Relaxed structures from a DFT study of the 180° domain wall on (21-30) in wurtzite Zn0.667Mg0.333O

They can include metastable forms and reference structures, such as a clean host or a free molecule. Learned potentials proposed many of the starting structures, and made any amorphous part.

The alloy with the wall at one place (Mg36O108Zn72), relaxed in r2SCAN+rVV10:
216
Lattice="10.3142 0 0 0 8.5691 0 -0.0112 3.0566 28.7625" pbc="T T T"
O 7.966 0.238 0.383
O 2.824 0.251 0.382
Zn 4.853 0.269 0.4
Zn 10.003 0.251 0.402
O 0.204 2.085 0.745
Zn 2.251 2.063 0.736
O 5.436 2.078 0.765
Mg 7.43 2.054 0.768
O 2.811 5.77 1.449
Zn 4.849 5.759 1.478
O 7.991 5.758 1.474
Mg 9.994 5.777 1.472
O 0.287 7.597 1.802
Mg 2.247 7.604 1.788
O 5.403 7.597 1.804
Zn 7.392 7.585 1.783
O 2.823 2.694 2.498
Zn 4.802 2.707 2.505
O 8.03 2.702 2.507
Mg 9.997 2.697 2.516
O 0.254 4.536 2.863
Zn 2.229 4.538 2.851
O 5.421 4.532 2.876
Zn 7.406 4.528 2.879
O 2.867 8.203 3.551
Mg 4.832 8.21 3.574
O 7.978 8.212 3.569
Zn 9.96 8.232 3.558
O 0.261 1.485 3.938
Zn 2.234 1.453 3.925
O 5.417 1.478 3.915
Zn 7.396 1.498 3.922
Mg 10.008 5.143 4.638
O 2.82 5.159 4.632
Zn 4.801 5.168 4.638
O 8.038 5.15 4.637
O 0.242 6.993 4.979
Zn 2.223 7.021 4.983
O 5.444 6.992 4.974
Mg 7.409 6.968 4.972
O 2.836 2.079 5.69
Zn 4.82 2.096 5.68
O 8.029 2.088 5.691
Mg 9.997 2.07 5.715
O 0.265 3.91 6.042
O 5.423 3.931 6.038
Zn 7.402 3.921 6.027
Zn 2.241 3.917 6.054
Mg 4.83 7.593 6.728
O 7.981 7.588 6.743
O 2.864 7.586 6.753
Zn 9.965 7.588 6.767
O 0.266 0.852 7.123
Zn 2.243 0.851 7.119
O 5.415 0.857 7.087
Zn 7.39 0.866 7.087
O 2.848 4.532 7.814
Zn 4.828 4.526 7.818
O 8 4.542 7.803
Zn 9.982 4.539 7.804
O 0.282 6.369 8.171
Mg 2.247 6.361 8.153
O 5.397 6.381 8.162
Zn 7.376 6.373 8.17
Mg 4.837 1.487 8.838
O 2.869 1.472 8.876
O 7.984 1.471 8.867
Zn 9.965 1.466 8.892
O 0.26 3.308 9.226
Zn 2.239 3.302 9.224
O 5.422 3.308 9.232
Zn 7.397 3.318 9.211
O 2.808 6.995 9.922
Zn 4.795 6.987 9.94
O 8.013 6.988 9.922
Mg 9.976 6.983 9.925
O 0.277 8.808 10.287
Mg 2.245 8.842 10.292
O 5.388 8.837 10.276
Zn 7.363 8.806 10.273
O 2.859 3.924 10.994
Mg 4.831 3.94 10.985
O 7.992 3.931 10.986
Zn 9.976 3.925 10.998
O 0.259 5.763 11.335
Zn 7.376 5.772 11.319
Zn 2.242 5.761 11.357
O 5.405 5.772 11.355
O 2.869 9.422 12.05
O 7.968 9.428 12.043
Zn 9.947 9.427 12.038
Mg 4.837 9.45 12.056
O 0.266 2.687 12.398
Zn 2.248 2.682 12.404
O 5.398 2.718 12.409
Zn 7.372 2.705 12.392
O 2.86 6.381 13.125
Mg 4.826 6.383 13.125
O 7.982 6.376 13.097
Zn 9.963 6.363 13.109
O 0.279 8.202 13.445
Mg 2.245 8.216 13.46
O 5.397 8.217 13.47
Zn 7.377 8.206 13.48
O 2.861 3.303 14.18
Mg 4.827 3.297 14.199
O 7.98 3.301 14.167
Zn 9.96 3.322 14.156
O 0.253 5.14 14.498
Mg 2.252 5.125 14.49
O 5.377 5.138 14.513
Zn 7.413 5.133 14.481
O 2.806 8.826 15.225
O 7.984 8.823 15.215
Zn 10.014 8.835 15.194
Zn 4.847 8.853 15.236
O 0.188 2.104 15.593
Zn 2.239 2.073 15.562
O 5.457 2.084 15.582
Mg 7.45 2.07 15.585
O 2.281 5.761 16.348
O 7.51 5.747 16.353
Mg 0.277 5.762 16.36
Zn 5.47 5.767 16.369
Mg 2.871 7.572 16.73
O 4.869 7.571 16.734
Zn 8.052 7.574 16.716
O 10.093 7.595 16.72
O 2.28 2.697 17.436
O 7.522 2.693 17.436
Mg 0.282 2.709 17.46
Zn 5.479 2.697 17.452
Zn 2.888 4.53 17.739
O 4.876 4.525 17.759
Zn 8.067 4.53 17.79
O 10.044 4.543 17.773
Mg 0.323 8.209 18.486
O 2.289 8.187 18.487
Zn 5.506 8.199 18.47
O 7.479 8.193 18.477
Zn 2.895 10.025 18.815
O 4.878 10.029 18.827
Zn 8.071 10.034 18.85
O 10.046 10.033 18.847
Zn 5.49 5.138 19.528
Zn 0.336 5.153 19.546
O 2.318 5.158 19.531
O 7.463 5.141 19.553
Mg 2.923 6.988 19.9
O 4.891 6.981 19.897
Mg 8.06 6.967 19.89
O 10.028 6.99 19.897
O 2.307 10.639 20.601
Zn 5.48 10.635 20.598
O 7.456 10.646 20.61
Zn 0.325 10.65 20.618
Zn 2.909 3.908 20.921
O 4.891 3.91 20.943
Mg 8.059 3.907 20.951
O 10.026 3.922 20.955
O 2.279 7.589 21.649
Mg 0.312 7.586 21.662
Zn 5.506 7.585 21.673
O 7.485 7.578 21.66
Zn 2.907 9.415 22.025
O 4.883 9.42 22.024
Zn 8.065 9.424 22.019
O 10.046 9.419 22.031
Zn 0.343 4.532 22.723
O 2.324 4.528 22.708
Mg 5.461 4.531 22.708
O 7.428 4.527 22.698
Zn 8.062 6.344 23.1
Zn 2.908 6.385 23.06
O 4.885 6.361 23.078
O 10.04 6.365 23.074
Mg 0.315 10.043 23.791
O 2.28 10.035 23.784
O 7.476 10.038 23.794
Zn 5.495 10.051 23.791
Zn 2.907 3.291 24.13
O 4.88 3.314 24.125
Zn 8.057 3.332 24.117
O 10.035 3.305 24.124
Zn 0.338 6.985 24.837
O 2.323 6.972 24.847
Mg 5.468 6.974 24.839
O 7.43 6.982 24.845
Zn 2.915 8.821 25.187
O 4.892 8.81 25.194
Mg 8.056 8.8 25.2
O 10.022 8.814 25.19
Zn 0.315 3.91 25.897
O 2.296 3.917 25.894
Zn 5.479 3.928 25.897
O 7.454 3.921 25.895
Zn 8.068 5.752 26.241
O 10.05 5.754 26.248
Mg 2.89 5.741 26.265
O 4.851 5.759 26.251
Zn 0.309 9.411 26.98
O 2.296 9.414 26.967
Zn 5.488 9.436 26.966
O 7.461 9.424 26.956
Zn 2.868 11.248 27.28
O 4.91 11.266 27.303
Mg 8.022 11.254 27.292
O 10.023 11.251 27.29
Mg 0.272 6.399 28.009
O 2.268 6.38 27.992
Zn 5.475 6.364 27.989
O 7.514 6.359 28.022
Zn 2.885 8.171 28.362
O 4.928 8.19 28.376
Mg 7.997 8.203 28.37
O 10.002 8.204 28.38
